Relaxed structures from a DFT study of these cases:
- PCl3 adsorbed on amorphous SiO2 with 4.1 OH per nm²
- the reaction O-H* + PCl3 → O-PCl2* + HCl on amorphous SiO2 with 4.1 OH per nm²

They can include metastable forms and reference structures, such as a clean host or a free molecule. Learned potentials proposed many of the starting structures, and made any amorphous part.

A slab (Cl3H12O60PSi29), relaxed in r2SCAN+rVV10 with the first 34 atoms held:
105
Lattice="12.0481 0 0 -0.1842 12.0409 0 0 0 27.5" pbc="T T F"
H 6.495 8.504 6
H 1.397 2.37 6.221
H 5.891 4.253 6.189
H 11.44 11.547 6.236
O 0.269 11.59 6.618
O 0.771 2.226 6.933
O 8.161 3.645 7.092
H 10.634 4.226 7.212
Si 6.606 3.958 7.436
Si 6.571 8.685 7.449
Si 0.771 0.764 7.654
O 7.192 10.182 7.744
H 2.94 4.14 7.884
Si 9.444 3.98 8.027
O 5.941 2.668 8.148
O 7.549 7.546 8.092
O 5.076 8.57 8.086
O 2.237 0.405 8.21
O 6.488 5.182 8.481
O 9.145 0.083 8.704
O 11.695 0.874 8.784
O 9.067 5.368 8.81
O 3.884 10.753 8.875
O 9.703 2.679 8.951
Si 7.654 6.183 8.968
Si 7.948 10.878 9
Si 3.326 0.06 9.346
Si 10.2 1.178 9.301
Si 4.285 9.267 9.312
O 8.806 9.659 9.647
O 2.968 8.441 9.835
O 6.863 11.426 10.101
O 5.329 9.28 10.562
O 2.308 11.819 10.685
Si 3.023 4.298 9.328
O 3.034 5.895 9.447
O 4.471 1.163 9.659
Si 5.367 2.512 9.669
O 4.389 3.746 9.99
O 1.813 3.607 10.156
O 7.321 6.419 10.537
Si 2.854 7.016 10.564
O 6.533 2.612 10.804
O 10.353 1.099 10.903
Si 9.194 9.473 11.216
O 1.407 6.767 11.256
O 11.731 3.286 11.536
O 10.674 10.008 11.509
O 4.134 7.028 11.576
Si 1.299 3.318 11.667
O 9.001 7.959 11.715
Si 7.105 11.49 11.704
O 9.041 3.183 11.764
Si 10.455 2.374 11.906
Si 4.959 8.402 11.911
O 7.971 0.857 12.044
Si 7.613 2.431 12.003
Si 7.655 7.081 11.966
Si 2.007 0.285 12.14
O 8.17 10.354 12.104
O 1.945 1.918 12.207
O 0.33 11.791 12.378
O 6.403 7.992 12.493
O 1.688 4.574 12.65
Si 1.179 6.125 12.735
O 5.859 11.321 12.72
O 3.966 9.26 12.847
Si 11.41 10.594 12.823
O 7.941 6.048 13.17
O 11.716 6.146 13.341
O 2.763 11.628 13.268
O 10.728 1.854 13.401
O 0.199 9.335 13.392
O 7.13 2.761 13.509
O 1.958 7.206 13.678
O 10.344 11.253 13.882
Si 3.368 10.28 13.955
Cl 4.703 5.056 14.278
Si 1.165 8.463 14.365
H 8.008 10.38 14.44
Si 5.956 11.269 14.37
Si 10.31 0.735 14.479
Si 8.246 6.444 14.731
Si 11.206 6.593 14.837
O 9.711 7.168 14.758
O 7.14 10.254 14.843
O 6.245 0.717 14.942
O 8.766 1.008 14.855
Si 7.371 1.869 14.871
O 2.278 9.506 14.881
O 4.574 10.677 14.936
H 7.033 8.315 15.147
Cl 3.312 2.438 15.365
O 7.126 7.381 15.387
O 0.161 7.745 15.425
O 8.364 5.083 15.62
O 11.294 0.969 15.742
O 11.121 5.301 15.828
H 9.273 4.904 15.916
P 4.132 4.19 16.044
H 11.908 4.772 15.992
H 7.509 3.717 16.059
O 7.187 2.797 16.159
Cl 2.382 5.274 16.44
H 11.232 0.391 16.503

A slab (Cl3H12O60PSi29), relaxed in r2SCAN+rVV10 with the first 34 atoms held:
105
Lattice="12.0481 0 0 -0.1842 12.0409 0 0 0 27.5" pbc="T T F"
H 6.495 8.504 6
H 1.397 2.37 6.221
H 5.891 4.253 6.189
H 11.44 11.547 6.236
O 0.269 11.59 6.618
O 0.771 2.226 6.933
O 8.161 3.645 7.092
H 10.634 4.226 7.212
Si 6.606 3.958 7.436
Si 6.571 8.685 7.449
Si 0.771 0.764 7.654
O 7.192 10.182 7.744
H 2.94 4.14 7.884
Si 9.444 3.98 8.027
O 5.941 2.668 8.148
O 7.549 7.546 8.092
O 5.076 8.57 8.086
O 2.237 0.405 8.21
O 6.488 5.182 8.481
O 9.145 0.083 8.704
O 11.695 0.874 8.784
O 9.067 5.368 8.81
O 3.884 10.753 8.875
O 9.703 2.679 8.951
Si 7.654 6.183 8.968
Si 7.948 10.878 9
Si 3.326 0.06 9.346
Si 10.2 1.178 9.301
Si 4.285 9.267 9.312
O 8.806 9.659 9.647
O 2.968 8.441 9.835
O 6.863 11.426 10.101
O 5.329 9.28 10.562
O 2.308 11.819 10.685
Si 3.016 4.3 9.329
O 3.021 5.896 9.457
O 4.471 1.164 9.661
Si 5.366 2.515 9.67
O 4.381 3.744 9.989
O 1.8 3.612 10.156
O 7.318 6.423 10.534
Si 2.854 7.02 10.573
O 6.531 2.623 10.807
O 10.347 1.092 10.903
Si 9.2 9.473 11.214
O 1.412 6.778 11.279
O 10.687 9.996 11.497
O 11.726 3.268 11.553
O 4.135 7.03 11.58
Si 1.293 3.315 11.667
O 8.999 7.961 11.713
Si 7.109 11.49 11.704
O 9.041 3.175 11.79
Si 10.45 2.354 11.923
Si 4.958 8.406 11.912
O 7.96 0.862 12.044
Si 7.604 2.435 12.014
Si 7.65 7.087 11.964
Si 2.015 0.284 12.139
O 8.186 10.366 12.103
O 1.958 1.919 12.201
O 0.341 11.786 12.376
O 6.405 8.007 12.49
O 1.676 4.568 12.659
O 5.867 11.314 12.726
Si 1.174 6.124 12.75
O 3.953 9.266 12.835
Si 11.432 10.574 12.809
O 7.927 6.05 13.165
O 11.708 6.154 13.348
O 2.774 11.641 13.277
O 10.731 1.815 13.413
O 0.237 9.315 13.355
O 7.109 2.762 13.52
O 1.964 7.173 13.721
O 10.374 11.223 13.876
Si 3.373 10.28 13.956
Si 1.173 8.457 14.369
Si 5.965 11.268 14.377
Si 10.296 0.684 14.483
H 8.031 10.396 14.488
Si 8.228 6.467 14.722
O 9.69 7.202 14.734
O 8.751 0.978 14.828
Si 11.182 6.623 14.836
Si 7.369 1.863 14.876
O 2.284 9.504 14.881
O 7.15 10.259 14.856
O 4.588 10.656 14.932
O 6.234 0.718 14.951
Cl 3.76 3.123 15.144
H 7.025 8.343 15.142
O 7.097 7.401 15.361
O 0.145 7.767 15.422
P 2.027 2.106 15.517
O 8.349 5.114 15.62
O 11.221 0.773 15.812
O 11.078 5.344 15.837
H 9.257 4.956 15.931
H 7.523 3.716 16.062
H 11.852 4.818 16.078
O 7.283 2.775 16.18
H 10.936 1.346 16.528
Cl 2.699 0.572 16.68
Cl 1.218 3.329 17.032

A slab (Cl3H12O60PSi29), relaxed in r2SCAN+rVV10 with the first 34 atoms held:
105
Lattice="12.0481 0 0 -0.1842 12.0409 0 0 0 27.5" pbc="T T F"
H 6.495 8.504 6
H 1.397 2.37 6.221
H 5.891 4.253 6.189
H 11.44 11.547 6.236
O 0.269 11.59 6.618
O 0.771 2.226 6.933
O 8.161 3.645 7.092
H 10.634 4.226 7.212
Si 6.606 3.958 7.436
Si 6.571 8.685 7.449
Si 0.771 0.764 7.654
O 7.192 10.182 7.744
H 2.94 4.14 7.884
Si 9.444 3.98 8.027
O 5.941 2.668 8.148
O 7.549 7.546 8.092
O 5.076 8.57 8.086
O 2.237 0.405 8.21
O 6.488 5.182 8.481
O 9.145 0.083 8.704
O 11.695 0.874 8.784
O 9.067 5.368 8.81
O 3.884 10.753 8.875
O 9.703 2.679 8.951
Si 7.654 6.183 8.968
Si 7.948 10.878 9
Si 3.326 0.06 9.346
Si 10.2 1.178 9.301
Si 4.285 9.267 9.312
O 8.806 9.659 9.647
O 2.968 8.441 9.835
O 6.863 11.426 10.101
O 5.329 9.28 10.562
O 2.308 11.819 10.685
Si 3.01 4.293 9.332
O 2.995 5.889 9.467
O 4.47 1.166 9.661
Si 5.365 2.517 9.67
O 4.383 3.75 9.988
O 1.805 3.586 10.158
O 7.32 6.417 10.536
Si 2.846 7.022 10.577
O 6.528 2.629 10.811
O 10.35 1.088 10.902
Si 9.202 9.472 11.213
O 1.407 6.798 11.297
O 10.693 9.986 11.489
O 11.731 3.263 11.561
O 4.136 7.029 11.573
Si 1.299 3.306 11.674
O 9.003 7.958 11.711
Si 7.111 11.487 11.705
O 9.049 3.176 11.774
Si 10.453 2.35 11.922
Si 4.962 8.4 11.909
O 7.962 0.861 12.035
Si 7.614 2.435 12.005
Si 7.656 7.084 11.962
Si 2.018 0.283 12.143
O 8.19 10.364 12.101
O 1.959 1.916 12.223
O 0.34 11.785 12.367
O 6.409 7.999 12.488
O 1.683 4.574 12.644
O 5.871 11.315 12.73
Si 1.174 6.121 12.758
Si 11.442 10.566 12.797
O 3.969 9.251 12.853
O 7.94 6.052 13.168
O 0.259 9.309 13.335
O 2.773 11.622 13.266
O 10.716 1.806 13.411
O 11.712 6.157 13.368
O 7.143 2.763 13.519
O 1.973 7.166 13.734
O 10.382 11.201 13.868
Si 3.379 10.279 13.957
Cl 4.875 4.983 14.295
Si 1.184 8.463 14.367
Si 5.959 11.282 14.382
Si 10.303 0.661 14.476
H 8.037 10.457 14.581
Si 8.231 6.478 14.722
O 9.694 7.206 14.742
O 8.748 0.925 14.812
O 6.229 0.737 14.945
Si 7.394 1.852 14.869
Si 11.191 6.641 14.851
O 2.295 9.5 14.888
O 7.138 10.269 14.875
O 4.583 10.673 14.939
H 7.042 8.369 15.129
O 7.096 7.425 15.349
O 0.15 7.792 15.426
O 8.342 5.136 15.636
O 11.227 0.739 15.799
O 11.118 5.383 15.889
P 4.015 5.944 15.885
H 7.536 3.71 16.049
H 9.233 4.987 15.991
O 7.354 2.759 16.18
Cl 2.357 4.676 16.158
H 11.952 5.084 16.267
H 11.002 1.375 16.479
Cl 5.181 5.283 17.426

A slab (Cl3H12O60PSi29), relaxed in r2SCAN+rVV10 with the first 34 atoms held:
105
Lattice="12.0481 0 0 -0.1842 12.0409 0 0 0 27.5" pbc="T T F"
H 6.495 8.504 6
H 1.397 2.37 6.221
H 5.891 4.253 6.189
H 11.44 11.547 6.236
O 0.269 11.59 6.618
O 0.771 2.226 6.933
O 8.161 3.645 7.092
H 10.634 4.226 7.212
Si 6.606 3.958 7.436
Si 6.571 8.685 7.449
Si 0.771 0.764 7.654
O 7.192 10.182 7.744
H 2.94 4.14 7.884
Si 9.444 3.98 8.027
O 5.941 2.668 8.148
O 7.549 7.546 8.092
O 5.076 8.57 8.086
O 2.237 0.405 8.21
O 6.488 5.182 8.481
O 9.145 0.083 8.704
O 11.695 0.874 8.784
O 9.067 5.368 8.81
O 3.884 10.753 8.875
O 9.703 2.679 8.951
Si 7.654 6.183 8.968
Si 7.948 10.878 9
Si 3.326 0.06 9.346
Si 10.2 1.178 9.301
Si 4.285 9.267 9.312
O 8.806 9.659 9.647
O 2.968 8.441 9.835
O 6.863 11.426 10.101
O 5.329 9.28 10.562
O 2.308 11.819 10.685
Si 3.018 4.296 9.329
O 3.021 5.893 9.456
O 4.471 1.164 9.66
Si 5.366 2.514 9.67
O 4.385 3.746 9.99
O 1.806 3.599 10.15
O 7.321 6.42 10.536
Si 2.851 7.019 10.568
O 6.528 2.62 10.81
O 10.351 1.094 10.902
Si 9.194 9.473 11.216
O 1.402 6.786 11.264
O 11.729 3.278 11.541
O 10.678 10.002 11.501
O 4.132 7.029 11.579
Si 1.296 3.315 11.664
O 8.999 7.96 11.718
Si 7.105 11.491 11.704
O 9.043 3.183 11.762
Si 10.452 2.367 11.909
Si 4.958 8.402 11.912
O 7.967 0.86 12.039
Si 7.614 2.434 12.005
Si 7.654 7.081 11.967
Si 2.008 0.287 12.139
O 8.173 10.358 12.104
O 1.95 1.92 12.206
O 0.329 11.795 12.373
O 6.404 7.994 12.494
O 1.683 4.58 12.636
Si 1.174 6.129 12.734
O 5.86 11.325 12.722
O 3.967 9.261 12.848
Si 11.42 10.586 12.812
O 7.937 6.043 13.167
O 11.713 6.153 13.343
O 2.761 11.627 13.267
O 10.719 1.841 13.404
O 0.224 9.329 13.366
O 7.147 2.765 13.517
O 1.962 7.19 13.694
O 10.355 11.232 13.878
Si 3.368 10.282 13.955
Si 1.172 8.462 14.36
Si 5.95 11.281 14.374
Si 10.302 0.711 14.472
Cl 4.472 4.488 14.483
H 8.006 10.4 14.47
Si 8.246 6.435 14.728
O 8.75 0.958 14.832
Si 11.206 6.604 14.84
O 9.707 7.168 14.757
O 6.223 0.736 14.939
Si 7.379 1.86 14.874
O 2.281 9.504 14.883
O 7.131 10.267 14.854
O 4.571 10.682 14.937
H 7.014 8.294 15.142
O 7.115 7.361 15.384
O 0.153 7.766 15.42
Cl 2.098 2.656 15.569
O 8.375 5.076 15.614
O 11.274 0.952 15.745
O 11.141 5.319 15.84
H 9.281 4.902 15.919
H 7.534 3.7 16.07
H 11.947 4.842 16.062
O 7.256 2.768 16.18
P 3.617 3.882 16.24
H 11.209 0.371 16.504
Cl 2.485 5.563 16.709

A slab (Cl3H12O60PSi29), relaxed in r2SCAN+rVV10 with the first 34 atoms held:
105
Lattice="12.0481 0 0 -0.1842 12.0409 0 0 0 27.5" pbc="T T F"
H 6.495 8.504 6
H 1.397 2.37 6.221
H 5.891 4.253 6.189
H 11.44 11.547 6.236
O 0.269 11.59 6.618
O 0.771 2.226 6.933
O 8.161 3.645 7.092
H 10.634 4.226 7.212
Si 6.606 3.958 7.436
Si 6.571 8.685 7.449
Si 0.771 0.764 7.654
O 7.192 10.182 7.744
H 2.94 4.14 7.884
Si 9.444 3.98 8.027
O 5.941 2.668 8.148
O 7.549 7.546 8.092
O 5.076 8.57 8.086
O 2.237 0.405 8.21
O 6.488 5.182 8.481
O 9.145 0.083 8.704
O 11.695 0.874 8.784
O 9.067 5.368 8.81
O 3.884 10.753 8.875
O 9.703 2.679 8.951
Si 7.654 6.183 8.968
Si 7.948 10.878 9
Si 3.326 0.06 9.346
Si 10.2 1.178 9.301
Si 4.285 9.267 9.312
O 8.806 9.659 9.647
O 2.968 8.441 9.835
O 6.863 11.426 10.101
O 5.329 9.28 10.562
O 2.308 11.819 10.685
Si 3.012 4.293 9.331
O 2.996 5.889 9.465
O 4.47 1.167 9.661
Si 5.366 2.517 9.671
O 4.386 3.752 9.987
O 1.809 3.582 10.154
O 7.321 6.417 10.536
Si 2.846 7.022 10.574
O 6.527 2.626 10.814
O 10.352 1.091 10.901
Si 9.199 9.472 11.214
O 1.406 6.798 11.292
O 11.731 3.272 11.548
O 10.687 9.992 11.498
O 4.135 7.027 11.571
Si 1.299 3.306 11.669
O 9.003 7.958 11.711
Si 7.109 11.489 11.704
O 9.046 3.179 11.769
Si 10.454 2.36 11.913
Si 4.962 8.398 11.909
O 7.967 0.86 12.03
Si 7.615 2.433 12.007
Si 7.657 7.082 11.964
Si 2.014 0.282 12.143
O 8.183 10.361 12.103
O 1.953 1.915 12.221
O 0.337 11.784 12.372
O 6.408 7.996 12.489
O 1.685 4.574 12.638
O 5.868 11.32 12.727
Si 1.174 6.119 12.753
Si 11.435 10.569 12.807
O 3.968 9.248 12.853
O 7.944 6.051 13.168
O 0.247 9.31 13.348
O 2.77 11.619 13.266
O 10.724 1.823 13.403
O 11.714 6.153 13.365
O 7.149 2.753 13.523
O 1.972 7.166 13.728
O 10.378 11.209 13.884
Si 3.377 10.276 13.956
Cl 4.874 4.976 14.275
Si 1.18 8.457 14.367
Si 5.959 11.277 14.379
Si 10.314 0.69 14.47
H 8.024 10.426 14.51
Si 8.233 6.467 14.726
O 9.695 7.201 14.749
O 8.753 0.912 14.807
O 6.234 0.728 14.95
Si 7.4 1.843 14.874
Si 11.19 6.626 14.851
O 2.29 9.499 14.886
O 7.14 10.26 14.859
O 4.581 10.671 14.938
H 7.038 8.354 15.127
O 7.098 7.412 15.356
O 0.151 7.78 15.427
O 8.343 5.123 15.634
O 11.269 0.943 15.751
O 11.1 5.362 15.873
P 3.99 5.893 15.879
H 9.243 4.948 15.955
H 7.541 3.697 16.062
Cl 2.353 4.596 16.121
O 7.346 2.748 16.185
H 11.914 4.933 16.153
H 11.188 0.377 16.519
Cl 5.161 5.225 17.412

A slab (Cl3H12O60PSi29), relaxed in r2SCAN+rVV10 with the first 34 atoms held:
105
Lattice="12.0481 0 0 -0.1842 12.0409 0 0 0 27.5" pbc="T T F"
H 6.495 8.504 6
H 1.397 2.37 6.221
H 5.891 4.253 6.189
H 11.44 11.547 6.236
O 0.269 11.59 6.618
O 0.771 2.226 6.933
O 8.161 3.645 7.092
H 10.634 4.226 7.212
Si 6.606 3.958 7.436
Si 6.571 8.685 7.449
Si 0.771 0.764 7.654
O 7.192 10.182 7.744
H 2.94 4.14 7.884
Si 9.444 3.98 8.027
O 5.941 2.668 8.148
O 7.549 7.546 8.092
O 5.076 8.57 8.086
O 2.237 0.405 8.21
O 6.488 5.182 8.481
O 9.145 0.083 8.704
O 11.695 0.874 8.784
O 9.067 5.368 8.81
O 3.884 10.753 8.875
O 9.703 2.679 8.951
Si 7.654 6.183 8.968
Si 7.948 10.878 9
Si 3.326 0.06 9.346
Si 10.2 1.178 9.301
Si 4.285 9.267 9.312
O 8.806 9.659 9.647
O 2.968 8.441 9.835
O 6.863 11.426 10.101
O 5.329 9.28 10.562
O 2.308 11.819 10.685
Si 3.016 4.293 9.329
O 3.009 5.89 9.456
O 4.47 1.165 9.66
Si 5.366 2.515 9.67
O 4.387 3.749 9.99
O 1.809 3.586 10.15
O 7.323 6.419 10.537
Si 2.848 7.019 10.568
O 6.53 2.619 10.809
O 10.353 1.095 10.902
Si 9.198 9.474 11.214
O 1.404 6.786 11.272
O 11.731 3.278 11.544
O 10.681 10.005 11.501
O 4.136 7.026 11.568
Si 1.299 3.31 11.665
O 9.004 7.96 11.714
Si 7.107 11.488 11.704
O 9.043 3.179 11.772
Si 10.455 2.365 11.912
Si 4.961 8.398 11.909
O 7.969 0.857 12.036
Si 7.612 2.43 12.007
Si 7.659 7.082 11.965
Si 2.015 0.283 12.143
O 8.175 10.356 12.104
O 1.95 1.916 12.217
O 0.341 11.782 12.384
O 6.407 7.991 12.492
O 1.692 4.575 12.633
Si 1.179 6.122 12.742
O 5.864 11.319 12.726
O 3.967 9.252 12.848
Si 11.422 10.579 12.817
O 7.949 6.048 13.167
O 2.78 11.628 13.263
O 10.728 1.834 13.404
O 11.72 6.14 13.358
O 0.214 9.313 13.371
O 7.133 2.753 13.516
O 1.965 7.185 13.701
O 10.358 11.23 13.88
Si 3.374 10.278 13.952
Cl 4.742 5.103 14.225
Si 1.174 8.458 14.365
Si 5.957 11.268 14.377
Si 10.305 0.709 14.475
H 8.009 10.379 14.452
Si 8.254 6.441 14.728
O 8.752 0.958 14.829
O 9.713 7.173 14.758
O 6.23 0.719 14.95
Si 7.376 1.853 14.874
Si 11.211 6.605 14.85
O 2.276 9.513 14.876
O 7.14 10.252 14.852
O 4.578 10.664 14.939
H 7.02 8.299 15.153
O 7.124 7.365 15.391
O 0.163 7.76 15.431
O 8.376 5.08 15.616
O 11.267 0.951 15.754
H 9.28 4.911 15.93
O 11.133 5.329 15.862
H 7.545 3.698 16.06
Cl 2.372 4.105 16.066
H 11.941 4.86 16.093
O 7.256 2.77 16.174
P 4.251 5.02 16.208
H 11.124 0.438 16.55
Cl 3.698 6.959 16.577

A slab (H12O60Si29), relaxed in r2SCAN+rVV10 with the first 34 atoms held:
101
Lattice="12.0481 0 0 -0.1842 12.0409 0 0 0 27.5" pbc="T T F"
H 6.495 8.504 6
H 1.397 2.37 6.221
H 5.891 4.253 6.189
H 11.44 11.547 6.236
O 0.269 11.59 6.618
O 0.771 2.226 6.933
O 8.161 3.645 7.092
H 10.634 4.226 7.212
Si 6.606 3.958 7.436
Si 6.571 8.685 7.449
Si 0.771 0.764 7.654
O 7.192 10.182 7.744
H 2.94 4.14 7.884
Si 9.444 3.98 8.027
O 5.941 2.668 8.148
O 7.549 7.546 8.092
O 5.076 8.57 8.086
O 2.237 0.405 8.21
O 6.488 5.182 8.481
O 9.145 0.083 8.704
O 11.695 0.874 8.784
O 9.067 5.368 8.81
O 3.884 10.753 8.875
O 9.703 2.679 8.951
Si 7.654 6.183 8.968
Si 7.948 10.878 9
Si 3.326 0.06 9.346
Si 10.2 1.178 9.301
Si 4.285 9.267 9.312
O 8.806 9.659 9.647
O 2.968 8.441 9.835
O 6.863 11.426 10.101
O 5.329 9.28 10.562
O 2.308 11.819 10.685
Si 3.018 4.295 9.33
O 3.017 5.892 9.455
O 4.471 1.165 9.66
Si 5.368 2.514 9.67
O 4.387 3.747 9.988
O 1.81 3.597 10.157
O 7.321 6.42 10.536
Si 2.854 7.018 10.568
O 6.53 2.62 10.811
O 10.351 1.095 10.902
Si 9.196 9.472 11.215
O 1.409 6.781 11.273
O 11.729 3.279 11.545
O 10.681 9.995 11.502
O 4.136 7.027 11.575
Si 1.297 3.309 11.669
O 9.001 7.959 11.715
Si 7.106 11.49 11.704
O 9.042 3.18 11.775
Si 10.452 2.365 11.912
Si 4.961 8.4 11.91
O 7.965 0.86 12.039
Si 7.609 2.434 12.013
Si 7.655 7.082 11.966
Si 2.01 0.28 12.142
O 8.178 10.36 12.104
O 1.946 1.914 12.217
O 0.334 11.78 12.374
O 6.407 7.997 12.49
O 1.687 4.569 12.651
Si 1.178 6.12 12.74
O 5.861 11.319 12.722
O 3.964 9.254 12.846
Si 11.424 10.574 12.814
O 7.94 6.048 13.168
O 11.713 6.143 13.344
O 2.765 11.621 13.268
O 10.729 1.832 13.403
O 0.223 9.312 13.367
O 7.133 2.759 13.523
O 1.964 7.172 13.711
O 10.363 11.222 13.882
Si 3.371 10.275 13.955
Si 1.173 8.452 14.366
Si 5.955 11.273 14.374
Si 10.308 0.703 14.471
H 8.009 10.389 14.451
Si 8.237 6.451 14.729
O 8.754 0.949 14.819
Si 11.197 6.604 14.834
O 9.703 7.178 14.757
O 7.139 10.257 14.847
O 6.233 0.723 14.945
Si 7.384 1.852 14.877
O 2.282 9.498 14.882
O 4.576 10.671 14.936
H 7.023 8.324 15.135
O 7.111 7.389 15.372
O 0.154 7.752 15.423
O 8.352 5.097 15.623
O 11.273 0.95 15.748
O 11.113 5.316 15.834
H 9.257 4.916 15.925
H 11.87 4.744 15.974
H 7.529 3.695 16.076
O 7.292 2.754 16.188
H 11.211 0.364 16.503

A slab (H12O60Si29), relaxed in r2SCAN+rVV10 with the first 34 atoms held:
101
Lattice="12.0481 0 0 -0.1842 12.0409 0 0 0 27.5" pbc="T T F"
H 6.495 8.504 6
H 1.397 2.37 6.221
H 5.891 4.253 6.189
H 11.44 11.547 6.236
O 0.269 11.59 6.618
O 0.771 2.226 6.933
O 8.161 3.645 7.092
H 10.634 4.226 7.212
Si 6.606 3.958 7.436
Si 6.571 8.685 7.449
Si 0.771 0.764 7.654
O 7.192 10.182 7.744
H 2.94 4.14 7.884
Si 9.444 3.98 8.027
O 5.941 2.668 8.148
O 7.549 7.546 8.092
O 5.076 8.57 8.086
O 2.237 0.405 8.21
O 6.488 5.182 8.481
O 9.145 0.083 8.704
O 11.695 0.874 8.784
O 9.067 5.368 8.81
O 3.884 10.753 8.875
O 9.703 2.679 8.951
Si 7.654 6.183 8.968
Si 7.948 10.878 9
Si 3.326 0.06 9.346
Si 10.2 1.178 9.301
Si 4.285 9.267 9.312
O 8.806 9.659 9.647
O 2.968 8.441 9.835
O 6.863 11.426 10.101
O 5.329 9.28 10.562
O 2.308 11.819 10.685
Si 3.016 4.295 9.329
O 3.014 5.892 9.455
O 4.471 1.165 9.66
Si 5.367 2.515 9.67
O 4.385 3.748 9.988
O 1.808 3.596 10.157
O 7.322 6.419 10.536
Si 2.854 7.019 10.569
O 6.527 2.625 10.812
O 10.353 1.095 10.902
Si 9.196 9.473 11.215
O 1.41 6.78 11.275
O 11.73 3.277 11.55
O 10.683 9.994 11.5
O 4.136 7.027 11.575
Si 1.298 3.309 11.669
O 9.001 7.959 11.714
Si 7.108 11.491 11.705
O 9.043 3.182 11.772
Si 10.451 2.365 11.912
Si 4.961 8.4 11.91
O 7.966 0.863 12.032
Si 7.61 2.435 12.01
Si 7.656 7.083 11.966
Si 2.011 0.28 12.142
O 8.181 10.363 12.103
O 1.947 1.913 12.218
O 0.334 11.781 12.372
O 6.407 7.998 12.489
O 1.69 4.568 12.65
Si 1.181 6.119 12.742
O 5.865 11.323 12.727
O 3.964 9.254 12.846
Si 11.43 10.569 12.811
O 7.94 6.052 13.171
O 11.715 6.14 13.345
O 2.764 11.62 13.268
O 10.721 1.83 13.404
O 0.234 9.308 13.358
O 7.141 2.757 13.525
O 1.967 7.167 13.715
O 10.376 11.215 13.887
Si 3.371 10.274 13.955
Si 1.177 8.449 14.365
Si 5.953 11.279 14.379
Si 10.308 0.695 14.469
H 8.023 10.44 14.535
Si 8.235 6.464 14.73
O 8.747 0.916 14.805
Si 11.196 6.604 14.833
O 9.705 7.184 14.757
O 6.227 0.73 14.95
Si 7.393 1.846 14.875
O 2.284 9.495 14.883
O 7.133 10.264 14.863
O 4.574 10.673 14.936
H 7.032 8.348 15.127
O 7.112 7.411 15.364
O 0.153 7.754 15.42
O 8.34 5.115 15.634
O 11.261 0.958 15.751
O 11.11 5.316 15.833
H 11.845 4.706 15.922
H 9.245 4.931 15.934
H 7.546 3.696 16.068
O 7.338 2.748 16.186
H 11.198 0.378 16.511

A slab (Cl2H11O60PSi29), relaxed in r2SCAN+rVV10 with the first 34 atoms held:
103
Lattice="12.0481 0 0 -0.1842 12.0409 0 0 0 27.5" pbc="T T F"
H 6.495 8.504 6
H 1.397 2.37 6.221
H 5.891 4.253 6.189
H 11.44 11.547 6.236
O 0.269 11.59 6.618
O 0.771 2.226 6.933
O 8.161 3.645 7.092
H 10.634 4.226 7.212
Si 6.606 3.958 7.436
Si 6.571 8.685 7.449
Si 0.771 0.764 7.654
O 7.192 10.182 7.744
H 2.94 4.14 7.884
Si 9.444 3.98 8.027
O 5.941 2.668 8.148
O 7.549 7.546 8.092
O 5.076 8.57 8.086
O 2.237 0.405 8.21
O 6.488 5.182 8.481
O 9.145 0.083 8.704
O 11.695 0.874 8.784
O 9.067 5.368 8.81
O 3.884 10.753 8.875
O 9.703 2.679 8.951
Si 7.654 6.183 8.968
Si 7.948 10.878 9
Si 3.326 0.06 9.346
Si 10.2 1.178 9.301
Si 4.285 9.267 9.312
O 8.806 9.659 9.647
O 2.968 8.441 9.835
O 6.863 11.426 10.101
O 5.329 9.28 10.562
O 2.308 11.819 10.685
Si 3.013 4.296 9.33
O 3.005 5.891 9.456
O 4.472 1.165 9.661
Si 5.362 2.518 9.669
O 4.386 3.753 9.987
O 1.812 3.58 10.153
O 7.313 6.424 10.53
Si 2.847 7.018 10.573
O 6.519 2.624 10.823
O 10.327 1.086 10.904
Si 9.206 9.469 11.212
O 1.407 6.782 11.279
O 11.73 3.263 11.533
O 10.692 9.988 11.499
O 4.14 7.022 11.568
Si 1.3 3.306 11.668
O 8.995 7.96 11.71
Si 7.103 11.476 11.702
O 9.038 3.173 11.768
Si 10.453 2.36 11.908
Si 4.957 8.397 11.909
Si 7.606 2.441 12.012
Si 7.65 7.083 11.961
Si 2.01 0.275 12.145
O 7.917 0.859 12.094
O 8.199 10.372 12.101
O 1.948 1.909 12.22
O 0.332 11.78 12.376
O 6.406 8.002 12.491
O 1.689 4.568 12.637
Si 1.17 6.117 12.75
O 5.855 11.251 12.703
O 3.954 9.243 12.847
Si 11.431 10.564 12.816
O 7.932 6.031 13.143
O 11.709 6.147 13.341
O 2.764 11.611 13.27
O 10.716 1.831 13.4
O 0.23 9.312 13.373
O 7.166 2.789 13.548
O 1.966 7.169 13.713
O 10.355 11.221 13.87
Si 3.355 10.257 13.96
Si 5.954 11.205 14.349
Si 1.162 8.435 14.381
H 8.012 10.314 14.433
Si 10.353 0.688 14.48
Si 8.258 6.415 14.707
O 9.702 7.161 14.732
Si 7.404 1.794 14.819
O 7.145 10.218 14.847
O 6.26 0.681 14.871
O 8.814 1.015 14.894
Si 11.198 6.564 14.858
O 2.275 9.484 14.891
O 4.572 10.651 14.935
H 7.027 8.262 15.18
O 7.111 7.317 15.375
O 0.143 7.737 15.426
O 8.489 5.059 15.564
H 7.787 4.419 15.729
O 11.338 0.754 15.753
O 11.247 5.283 15.839
H 10.365 4.925 16.018
H 11.474 1.59 16.202
O 7.218 2.75 16.151
Cl 4.801 2.066 17.517
P 6.797 2.536 17.706
Cl 7.586 0.659 18.068
